Relaxed point defects in LaKO2 (P63/mmc)

Each is one defect in a periodic cell, named by the atoms that it adds and removes. Nearby atoms may have rearranged, and its site needn't be the most stable one. Unless it was free, the lattice is the bulk crystal's, which may come from another functional.

One interstitial He atom (HeK6La6O12), relaxed in r2SCAN with the lattice free:
25
Lattice="-5.5714 -3.2167 0 5.5714 -3.2167 0 0 0 12.5696" pbc="T T T"
La 0 0 0.013
O 0 -4.269 1.159
O -1.875 -1.082 1.159
O 1.875 -1.082 1.159
K 0 -2.334 3.109
K -3.55 -2.05 3.109
K 3.55 -2.05 3.109
He 0 0 3.104
O 0 -4.269 5.059
O -1.874 -1.082 5.059
O 1.874 -1.082 5.059
La 0 0 6.207
La -1.857 -3.217 6.287
La 1.857 -3.217 6.287
O -3.726 -2.151 7.463
O 3.726 -2.151 7.463
O 0 -2.131 7.463
K 0 -4.319 9.394
K -1.831 -1.057 9.394
K 1.831 -1.057 9.394
O -3.726 -2.151 11.325
O 3.726 -2.151 11.325
O 0 -2.131 11.325
La -1.857 -3.217 12.5
La 1.857 -3.217 12.5
